Relaxed structures from a DFT study of these cases:
- a Si dangling bond (backed by two Si and one Ge, a centre of the Pb family) with B in place of the Si near the interface of SiO2 on Si0.5Ge0.5(001) strained to Si
- a Si dangling bond (backed by two Si and one Ge, a centre of the Pb family) near the interface of SiO2 on Si0.5Ge0.5(001) strained to Si

They can include metastable forms and reference structures, such as a clean host or a free molecule. Learned potentials proposed many of the starting structures, and made any amorphous part.

A periodic cell (BGe44H5O69Si88, charge -1, net moment 1 μB), relaxed in HSE06:
207
Lattice="10.8886 0 0 0 10.8886 0 0.5626 0.159 30.5215" pbc="T T T"
O 2.873 8.145 0.145
O 8.377 2.664 0.276
Si 4.407 4.158 0.633
Si 1.698 7.074 0.597
Si 3.941 9.306 0.64
Si 1.327 1.224 0.713
Si 7.283 1.538 0.779
Si 7.522 7.345 0.787
Si 9.154 9.109 0.758
Si 9.445 3.78 0.855
Si 2.816 5.397 1.883
Si 8.321 5.488 2.024
Ge 0.149 8.223 1.977
Ge 5.633 8.222 1.957
Si 2.805 10.852 2.017
Ge 5.717 2.795 2.058
Si 8.286 10.817 2.129
Ge 0.122 2.63 2.177
Ge 4.22 6.758 3.325
Ge 4.219 1.373 3.368
Si 1.553 4.076 3.405
Ge 9.727 6.783 3.448
Si 7.027 4.148 3.49
Si 1.502 9.534 3.455
Si 6.894 9.545 3.498
Ge 9.636 1.26 3.567
Si 2.9 2.755 4.803
Si 2.894 8.164 4.766
Si 8.32 8.185 4.81
Si 8.335 2.756 4.868
Ge 0.192 5.386 4.866
Ge 5.569 5.425 4.852
Ge 0.157 10.801 4.944
Ge 5.545 10.89 4.883
Ge 1.567 1.371 6.243
Ge 1.59 6.802 6.237
Ge 6.994 6.813 6.242
Si 4.178 9.496 6.238
Ge 6.981 1.382 6.264
Si 4.208 4.07 6.254
Si 9.682 4.054 6.271
Si 9.626 9.474 6.289
Si 8.323 5.394 7.635
Si 2.863 10.839 7.641
Ge 0.178 2.732 7.686
Ge 5.604 2.762 7.674
Si 2.892 5.408 7.664
Ge 0.168 8.159 7.659
Ge 5.601 8.201 7.66
Si 8.308 10.852 7.663
Ge 4.205 1.338 9.034
Ge 9.655 1.333 9.087
Si 1.573 4.068 9.076
Si 7.009 4.083 9.076
Ge 4.229 6.791 9.087
Ge 9.671 6.752 9.05
Si 1.538 9.515 9.062
Si 6.981 9.534 9.082
Si 8.335 8.157 10.426
Si 2.914 2.728 10.463
Si 8.325 2.741 10.49
Ge 5.633 5.399 10.499
Ge 11.06 5.375 10.475
Si 2.879 8.2 10.472
Ge 11.056 10.829 10.494
Ge 5.579 10.876 10.473
Si 9.649 9.46 11.849
Ge 1.591 1.343 11.877
Ge 6.945 1.386 11.903
Si 4.253 4.038 11.89
Si 9.685 4.053 11.895
Ge 1.572 6.767 11.87
Ge 7.029 6.807 11.896
Si 4.195 9.556 11.883
Ge 5.606 8.229 13.236
Si 8.255 10.775 13.185
Ge 11.094 2.72 13.278
Si 2.955 5.399 13.261
Si 8.368 5.399 13.3
Ge 11.026 8.116 13.266
Si 2.892 10.874 13.35
Ge 5.579 2.755 13.415
Ge 9.636 1.228 14.51
Si 1.554 9.417 14.636
Si 1.625 4.074 14.652
Ge 4.261 6.854 14.664
Si 6.928 9.551 14.695
Si 7.042 4.134 14.754
Ge 9.666 6.768 14.77
Ge 4.202 1.336 14.883
Si 10.974 10.7 15.869
Si 8.373 2.616 15.965
Ge 0.301 5.409 16.093
Ge 5.857 5.722 16.122
Si 8.264 8.211 16.082
Si 2.995 8.29 16.122
Si 3.045 2.982 16.216
Ge 5.524 10.731 16.282
O 1.103 0.856 16.611
Si 10.099 3.608 17.205
B 4.278 9.344 17.171
Si 4.268 4.591 17.341
Si 9.452 9.726 17.345
Si 7.284 1.096 17.411
Si 1.918 6.627 17.399
Si 0.822 2.008 17.708
O 2.31 2.661 17.701
Ge 6.926 7.215 17.808
O 3.102 5.609 17.905
O 8.431 10.9 17.895
O 5.054 3.948 18.615
H 9.67 3.999 18.56
O 6.852 1.995 18.714
O 1.152 7.181 18.73
Si 5.216 8.664 18.726
O 10.036 8.938 18.664
O 11.231 1.252 19.056
Si 6.361 3.386 19.366
O 7.576 4.467 19.427
Si 10.674 7.655 19.426
O 9.635 6.402 19.457
Si 8.05 6.023 19.637
O 5.841 9.916 19.628
O 4.609 7.652 19.905
Si 10.934 1.261 20.631
O 5.873 3.094 20.868
O 11.059 8.15 20.923
O 9.345 1.207 20.992
Si 5.617 10.425 21.14
O 0.678 2.62 21.201
O 7.827 6.311 21.243
O 0.704 10.797 21.247
O 4.63 0.804 21.288
O 3.274 3.007 21.497
Si 4.541 7.707 21.517
Si 4.724 2.357 21.715
O 7.038 10.89 21.738
O 1.602 4.983 21.921
Si 10.93 9.453 21.861
O 3.042 7.29 21.968
O 4.947 9.208 21.986
Si 8.577 0.256 22.064
Si 1.804 3.366 22.067
O 9.348 9.724 22.098
O 5.53 6.684 22.287
Si 7.005 6.132 22.622
Si 2.346 6.108 22.808
O 6.951 4.586 23.126
O 5.205 2.542 23.254
O 0.757 9.187 23.28
O 8.684 0.941 23.519
O 1.572 2.836 23.574
O 3.493 5.298 23.617
O 1.355 6.724 23.92
O 7.635 6.98 23.864
Si 6.193 3.518 24.081
H 2.005 3.272 24.311
Si 0.636 8.071 24.432
O 9.989 7.724 24.699
O 7.212 2.589 24.921
Si 8.082 1.228 24.974
Si 3.924 5.137 25.149
O 5.325 4.352 25.167
Si 8.55 7.232 25.172
O 7.178 10.842 25.448
O 2.739 4.241 25.813
O 4.069 6.583 25.836
O 1.295 8.613 25.789
O 9.334 1.472 25.973
O 8.713 5.845 26.013
O 7.953 8.397 26.142
O 5.438 8.852 26.232
H 2.787 10.589 26.312
Si 6.882 9.58 26.424
O 0.778 2.688 26.669
Si 4.545 7.678 26.922
Si 2.113 9.433 26.912
Si 10.162 2.245 27.115
Si 2.051 3.576 27.113
O 9.371 3.629 27.458
Si 8.985 5.209 27.476
O 3.232 8.409 27.529
O 3.159 2.645 27.827
O 5.332 4.171 27.926
O 6.921 10.185 27.934
O 5.409 6.855 28.032
O 1.086 9.964 28.047
O 1.637 4.768 28.107
O 10.212 6.036 28.173
O 10.332 1.18 28.334
O 5.4 1.469 28.28
O 7.626 5.389 28.329
Si 4.6 2.849 28.525
Si 6.043 5.474 28.601
Si 6.173 0.241 29.015
Si 0.59 5.536 29.06
Si 11.015 10.779 29.06
O 9.923 9.758 29.7
O 1.418 6.714 29.796
O 5.114 10.221 29.839
H 7.794 7.259 29.879
O 7.259 0.919 29.99
O 4.435 3.168 30.103
O 10.892 4.488 30.125
O 5.778 5.399 30.203
H 2.519 2.267 30.26
O 0.953 0.371 30.355

A periodic cell (BGe44H5O69Si88, charge -2), relaxed in HSE06:
207
Lattice="10.8886 0 0 0 10.8886 0 0.5626 0.159 30.5215" pbc="T T T"
O 2.87 8.146 0.134
O 8.378 2.664 0.27
Si 4.403 4.158 0.647
Si 1.696 7.081 0.607
Si 3.934 9.306 0.649
Si 1.328 1.23 0.729
Si 7.281 1.544 0.788
Si 7.518 7.352 0.8
Si 9.145 9.112 0.764
Si 9.44 3.779 0.869
Si 2.806 5.396 1.882
Si 8.314 5.486 2.025
Ge 0.143 8.231 1.979
Ge 5.626 8.225 1.964
Si 2.802 10.85 2.023
Ge 5.716 2.799 2.066
Si 8.278 10.814 2.13
Ge 0.112 2.626 2.188
Ge 4.21 6.755 3.33
Ge 4.215 1.374 3.375
Si 1.549 4.073 3.407
Ge 9.72 6.786 3.449
Si 7.028 4.15 3.495
Si 1.499 9.532 3.459
Si 6.891 9.545 3.5
Ge 9.621 1.257 3.577
Si 2.895 2.76 4.803
Si 2.887 8.164 4.764
Si 8.314 8.19 4.804
Si 8.328 2.762 4.873
Ge 0.189 5.381 4.865
Ge 5.568 5.42 4.854
Ge 0.152 10.795 4.945
Ge 5.545 10.887 4.885
Ge 1.565 1.369 6.24
Ge 1.59 6.795 6.238
Ge 6.998 6.81 6.241
Si 4.173 9.491 6.232
Ge 6.982 1.382 6.269
Si 4.206 4.066 6.256
Si 9.681 4.05 6.273
Si 9.619 9.468 6.289
Si 8.316 5.385 7.625
Ge 5.601 8.204 7.649
Si 2.857 10.826 7.628
Ge 0.178 2.733 7.683
Ge 5.599 2.759 7.675
Si 2.889 5.4 7.661
Ge 0.163 8.156 7.653
Si 8.306 10.845 7.658
Ge 4.2 1.321 9.027
Ge 9.661 6.745 9.043
Ge 9.656 1.325 9.086
Si 1.575 4.062 9.079
Si 7.012 4.077 9.072
Ge 4.227 6.791 9.079
Si 1.538 9.509 9.054
Si 6.983 9.527 9.076
Si 8.332 8.156 10.421
Si 2.92 2.72 10.458
Si 8.325 2.737 10.486
Ge 5.638 5.402 10.491
Ge 11.061 5.372 10.47
Si 2.88 8.199 10.467
Ge 11.064 10.821 10.49
Ge 5.58 10.862 10.465
Si 9.651 9.456 11.837
Ge 1.597 1.339 11.876
Ge 6.943 1.381 11.892
Si 4.255 4.036 11.869
Si 9.685 4.05 11.888
Ge 1.574 6.762 11.862
Ge 7.025 6.811 11.9
Si 4.194 9.55 11.88
Si 2.955 5.39 13.238
Ge 5.6 8.228 13.249
Si 8.254 10.77 13.171
Ge 11.099 2.721 13.271
Si 8.368 5.396 13.294
Ge 11.034 8.122 13.258
Ge 5.579 2.759 13.403
Si 2.897 10.871 13.351
Ge 9.643 1.217 14.498
Si 1.631 4.075 14.643
Si 1.564 9.414 14.638
Si 7.047 4.129 14.749
Ge 4.259 6.833 14.671
Si 6.935 9.554 14.696
Ge 9.672 6.769 14.76
Ge 4.203 1.341 14.883
Si 10.979 10.694 15.868
Si 8.378 2.604 15.953
Ge 0.315 5.417 16.082
Ge 5.87 5.717 16.125
Si 8.267 8.211 16.077
Si 3.004 8.291 16.128
Si 3.047 2.987 16.215
Ge 5.532 10.738 16.279
O 1.091 0.858 16.622
B 4.314 9.324 17.136
Si 10.097 3.618 17.188
Si 4.275 4.592 17.341
Si 9.455 9.721 17.342
Si 7.295 1.093 17.408
Si 1.929 6.626 17.402
Si 0.815 2.02 17.704
O 2.306 2.666 17.701
Ge 6.931 7.219 17.807
O 3.114 5.611 17.919
O 8.437 10.895 17.907
H 9.662 4.011 18.542
O 5.057 3.944 18.623
O 6.866 1.995 18.716
O 1.158 7.172 18.739
Si 5.219 8.667 18.717
O 10.04 8.933 18.667
O 11.231 1.274 19.064
Si 6.366 3.383 19.366
O 7.578 4.466 19.449
Si 10.679 7.651 19.425
O 9.642 6.396 19.472
Si 8.053 6.025 19.644
O 5.834 9.921 19.63
O 4.606 7.658 19.901
Si 10.929 1.268 20.633
O 5.874 3.082 20.869
O 11.062 8.151 20.924
O 9.34 1.21 20.995
Si 5.612 10.424 21.141
O 0.669 2.62 21.224
O 0.698 10.801 21.247
O 4.621 0.799 21.302
O 7.838 6.314 21.256
O 3.271 3.005 21.499
Si 4.541 7.705 21.511
Si 4.721 2.355 21.715
O 7.033 10.891 21.74
O 1.601 4.983 21.925
Si 10.926 9.455 21.857
O 3.042 7.29 21.967
O 4.949 9.204 21.99
Si 8.573 0.257 22.063
Si 1.803 3.367 22.075
O 9.344 9.725 22.096
O 5.528 6.679 22.281
Si 7.004 6.133 22.625
Si 2.345 6.111 22.809
O 6.949 4.587 23.129
O 5.198 2.546 23.257
O 0.751 9.192 23.279
O 8.678 0.94 23.519
O 1.582 2.844 23.586
O 3.489 5.301 23.622
O 1.349 6.729 23.915
O 7.62 6.981 23.875
Si 6.188 3.521 24.082
H 2.014 3.284 24.321
Si 0.629 8.074 24.429
O 9.981 7.727 24.689
O 7.207 2.589 24.92
Si 8.081 1.231 24.976
O 5.322 4.355 25.168
Si 3.922 5.142 25.155
Si 8.544 7.235 25.178
O 7.178 10.845 25.453
O 2.736 4.249 25.821
O 4.07 6.591 25.832
O 1.286 8.611 25.788
O 9.336 1.482 25.966
O 8.713 5.85 26.017
O 7.954 8.404 26.146
O 5.439 8.855 26.237
H 2.78 10.586 26.3
Si 6.882 9.585 26.434
O 0.777 2.697 26.67
Si 4.544 7.682 26.926
Si 2.105 9.435 26.911
Si 10.16 2.251 27.118
Si 2.048 3.583 27.124
O 9.366 3.632 27.454
Si 8.982 5.214 27.483
O 3.227 8.412 27.523
O 3.156 2.65 27.831
O 5.328 4.172 27.925
O 6.919 10.192 27.94
O 5.404 6.855 28.03
O 1.08 9.972 28.039
O 1.63 4.775 28.112
O 10.209 6.038 28.176
O 10.327 1.181 28.328
O 5.392 1.467 28.275
O 7.619 5.391 28.326
Si 4.598 2.85 28.531
Si 6.037 5.474 28.609
Si 6.168 0.247 29.026
Si 0.585 5.541 29.075
Si 11.014 10.785 29.066
O 9.926 9.765 29.702
O 1.413 6.722 29.798
O 5.11 10.223 29.842
H 7.781 7.264 29.893
O 7.252 0.936 29.989
O 4.441 3.167 30.106
O 10.884 4.489 30.13
O 5.77 5.4 30.206
O 0.964 0.389 30.34
H 2.523 2.284 30.286
